Crystal record: Ra4Mg4Sb3PH4 (P3m1)

Ra4Mg4Sb3PH4 was derived from RaMgAsH (P3m1; itself a constructed crystal) by replacing As by P, then replacing 75% of the P by Sb in an ordered pattern.

HSE06: hybrid DFT (VASP), gave the structure
r2SCAN: meta-GGA DFT (VASP), relaxed for itself

Computing times, on virtual CPUs of a shared Intel Xeon server
Method | k-points | One run
HSE06 (VASP) | 3×2×2 | 4.3 min on 16 CPUs
r2SCAN (VASP) | 5×3×3 | 4.3 min on 4 CPUs
r2SCAN+rVV10 (VASP) | 5×3×3 | 8.1 min on 2 CPUs
SCAN0 (VASP) | 3×2×2 | 4.6 min on 6 CPUs
One run is the wall time to compute the 16-atom cell from scratch, at fixed geometry with those k-points, plus any analysis of its bands, orbitals and charges, which differs between methods. Semilocal runs correct the energies, forces and stresses of HSE06 (VASP) for a coarse k-mesh, and a single run's time leaves them out.

Spin-orbit coupling is left out of the properties listed below, though the crystal holds Ra and Sb. The formation energy's elemental references include orthorhombic P. The HSE06 k-mesh is coarse, which can put its gap about 0.05 eV off.

{"space_group": "P3m1 (No. 156)", "abc_angstrom": [9.422, 9.422, 5.409], "angles": [90, 90, 120], "sites": [["H", "1a", 0, 0, 0.0951], ["H", "3d", 0.5057, 0.0115, 0.1057], ["Mg", "1a", 0, 0, 0.4484], ["Mg", "3d", 0.5121, 0.0243, 0.458], ["Sb", "3d", 0.1686, 0.3372, 0.5431], ["P", "1c", 0.6667, 0.3333, 0.5614], ["Ra", "3d", 0.3338, 0.1669, 0.9973], ["Ra", "1b", 0.3333, 0.6667, 0.0237]]}

Method | Band gap (eV) | Formation energy (eV/atom) | Volume per atom (Å³)
HSE06 | 2.25 | −0.787 | 25.99
r2SCAN | 2.06 | −0.847 | 26.31

In HSE06 the gap is indirect. SCAN0 typically makes a semiconductor's gap 0.7 eV too wide. The hybrid SCAN0 in the program VASP disagrees on the band gap, giving 3.16 eV. SOGGA typically makes a semiconductor's gap 1.2 eV too narrow. SOGGA in the program VASP disagrees on the band gap, giving 1.41 eV.

At 0 K, the machine-learned potential PET-MAD-S 1.6 finds no imaginary vibration in a supercell of 32 atoms. Its HSE06 energy of mixing from RaMgPH and RaMgSbH in the P3m1 structure is +5 meV/atom.